Relaxed structures: I4/mcm TiSb2(110) on I41/amd Sn(100)

2 cells of TiSb2(110) on 3 of Sn(100), with [001] along [010]; the film is strained by +1.2% and +0.9% in the plane and −0.4% along its normal. The learned potential PET-MAD placed the film on the substrate, for up to three pairs of terminations. DFT then relaxed up to 6 Å on each side of the interface, with the rest of the substrate held and the rest of the film rigid, and the same atoms of each slab alone.

The interface (24 Sb, 24 Sn and 12 Ti atoms), relaxed in r2SCAN+rVV10:
60
Lattice="0 5.8365 0 -9.5558 0 0 0 0 38.4" pbc="T T F"
Sn -6.809 2.922 7.544
Sn -3.623 2.922 7.544
Sn -0.438 2.922 7.544
Sn -6.81 0.004 7.584
Sn -3.624 0.004 7.584
Sn -0.439 0.004 7.584
Sn -8.133 2.917 10.284
Sn -4.948 2.917 10.284
Sn -1.763 2.917 10.284
Sn -8.607 5.835 10.302
Sn -5.422 5.835 10.302
Sn -2.237 5.835 10.302
Sn -0.356 2.917 12.949
Sn -6.833 5.834 12.96
Sn -4.073 2.912 13.284
Sn -3.115 5.831 13.298
Sn -7.059 2.916 13.689
Sn -0.132 5.835 13.688
Sn -1.866 2.908 15.459
Sn -5.322 5.824 15.466
Sn -7.675 2.9 16.611
Sn -4.646 2.897 16.634
Sn -9.078 5.818 16.612
Sn -2.547 5.817 16.639
Sb -1.195 2.894 18.264
Sb -6.004 5.812 18.268
Ti -8.377 1.436 19.102
Ti -3.598 1.433 19.128
Ti -8.377 4.354 19.103
Ti -3.599 4.351 19.127
Sb -5.992 2.893 19.966
Sb -1.205 5.811 19.967
Sb -9.314 2.89 21.446
Sb -2.657 2.893 21.445
Sb -7.441 5.812 21.447
Sb -4.543 5.808 21.444
Sb -5.993 2.89 22.882
Sb -1.209 5.808 22.882
Ti -8.38 1.432 23.795
Ti -3.6 1.432 23.788
Ti -8.378 4.35 23.788
Ti -3.602 4.35 23.795
Sb -1.213 2.889 24.709
Sb -5.991 5.807 24.709
Sb -7.445 2.899 26.142
Sb -4.535 2.882 26.142
Sb -9.313 5.8 26.142
Sb -2.667 5.817 26.142
Sb -1.213 2.89 27.626
Sb -5.99 5.809 27.626
Ti -8.379 1.429 28.458
Ti -3.602 1.428 28.468
Ti -8.38 4.346 28.468
Ti -3.601 4.347 28.458
Sb -5.988 2.893 29.525
Sb -1.21 5.811 29.525
Sb -9.254 2.876 30.818
Sb -2.741 2.895 30.817
Sb -7.519 5.813 30.817
Sb -4.476 5.794 30.818

The strained slab of I4/mcm TiSb2(110) alone (24 Sb and 12 Ti atoms), relaxed in r2SCAN+rVV10:
36
Lattice="0 5.8365 0 -9.5558 0 0 0 0 25.6" pbc="T T F"
Sb -1.209 2.883 6.343
Sb -5.987 5.801 6.354
Ti -8.375 1.423 7.465
Ti -3.599 1.423 7.473
Ti -8.374 4.345 7.473
Ti -3.6 4.345 7.465
Sb -1.209 5.801 7.482
Sb -5.987 2.883 7.572
Sb -9.327 2.88 9.742
Sb -2.648 2.891 9.742
Sb -7.428 5.809 9.743
Sb -4.546 5.798 9.743
Sb -5.987 2.884 11.226
Sb -1.21 5.802 11.25
Ti -8.377 1.427 12.07
Ti -3.598 1.426 12.063
Ti -8.376 4.345 12.063
Ti -3.599 4.345 12.07
Sb -1.21 2.883 12.984
Sb -5.988 5.802 12.984
Sb -7.442 2.894 14.417
Sb -4.532 2.876 14.418
Sb -9.31 5.795 14.418
Sb -2.664 5.812 14.417
Sb -1.21 2.885 15.901
Sb -5.988 5.803 15.901
Ti -8.376 1.423 16.733
Ti -3.6 1.422 16.743
Ti -8.377 4.34 16.743
Ti -3.598 4.342 16.733
Sb -5.985 2.888 17.8
Sb -1.207 5.806 17.8
Sb -9.252 2.87 19.093
Sb -2.739 2.889 19.092
Sb -7.517 5.808 19.092
Sb -4.473 5.788 19.093

The interface (24 Sb, 24 Sn and 12 Ti atoms), relaxed in r2SCAN+rVV10:
60
Lattice="0 5.8365 0 -9.5558 0 0 0 0 38.4" pbc="T T F"
Sn -6.81 0.004 7.394
Sn -3.624 0.004 7.394
Sn -0.439 0.004 7.394
Sn -6.809 2.922 7.354
Sn -3.623 2.922 7.354
Sn -0.438 2.922 7.354
Sn -8.133 2.917 10.094
Sn -4.948 2.917 10.094
Sn -1.763 2.917 10.094
Sn -8.607 5.835 10.113
Sn -5.422 5.835 10.113
Sn -2.237 5.835 10.113
Sn -6.546 0.007 12.948
Sn -6.955 2.925 12.915
Sn -3.292 0.007 12.977
Sn -0.651 2.925 12.956
Sn -0.065 0.007 13.13
Sn -3.862 2.925 13.116
Sn -5.448 0.01 15.743
Sn -7.957 2.929 15.737
Sn -2.203 0.009 15.851
Sn -1.645 2.927 15.86
Sn -8.696 0.011 16.129
Sn -4.704 2.929 16.096
Sb -5.765 0.005 18.696
Sb -2.86 0.005 18.734
Sb -7.575 2.926 18.69
Sb -0.93 2.927 18.731
Sb -9.062 0.011 19.879
Sb -4.278 2.921 19.891
Ti -6.67 1.466 20.956
Ti -1.891 1.466 20.955
Ti -6.67 4.385 20.955
Ti -1.892 4.385 20.954
Sb -4.284 0.009 21.803
Sb -9.053 2.924 21.8
Sb -7.612 0.005 23.287
Sb -0.944 0.008 23.291
Sb -5.723 2.928 23.287
Sb -2.833 2.926 23.292
Sb -4.278 0.007 24.708
Sb -9.056 2.925 24.708
Ti -6.666 1.468 25.622
Ti -1.889 1.468 25.628
Ti -6.667 4.386 25.628
Ti -1.888 4.386 25.622
Sb -9.056 0.009 26.556
Sb -4.278 2.928 26.556
Sb -5.707 0.017 27.924
Sb -2.846 0.009 27.926
Sb -7.623 2.927 27.926
Sb -0.929 2.935 27.924
Sb -9.056 0.008 29.678
Sb -4.278 2.926 29.678
Ti -6.665 1.463 30.17
Ti -1.888 1.466 30.164
Ti -6.666 4.384 30.164
Ti -1.887 4.381 30.17
Sb -9.056 2.915 31.176
Sb -4.279 5.833 31.176

The strained slab of I4/mcm TiSb2(110) alone (24 Sb and 12 Ti atoms), relaxed in r2SCAN+rVV10:
36
Lattice="0 5.8365 0 -9.5558 0 0 0 0 25.6" pbc="T T F"
Sb -5.808 0.041 6.489
Sb -2.698 0.034 6.491
Sb -7.472 2.919 6.491
Sb -1.029 2.972 6.49
Sb -4.252 2.774 7.828
Sb -9.031 5.693 7.827
Ti -6.674 1.433 8.888
Ti -1.828 1.435 8.878
Ti -6.606 4.351 8.875
Ti -1.896 4.353 8.886
Sb -4.251 0.01 9.676
Sb -9.028 2.929 9.675
Sb -5.695 2.919 11.206
Sb -2.805 2.91 11.207
Sb -7.583 5.827 11.207
Sb -0.917 5.836 11.206
Sb -4.249 0.007 12.615
Sb -9.027 2.925 12.615
Ti -6.637 1.468 13.529
Ti -1.86 1.469 13.536
Ti -6.638 4.387 13.536
Ti -1.859 4.386 13.529
Sb -9.027 0.01 14.463
Sb -4.249 2.928 14.463
Sb -5.678 0.017 15.831
Sb -2.817 0.009 15.833
Sb -7.595 2.927 15.833
Sb -0.9 2.935 15.831
Sb -9.027 0.009 17.585
Sb -4.249 2.927 17.585
Ti -6.636 1.464 18.077
Ti -1.859 1.466 18.071
Ti -6.637 4.385 18.071
Ti -1.858 4.382 18.077
Sb -9.028 2.915 19.084
Sb -4.25 5.834 19.084
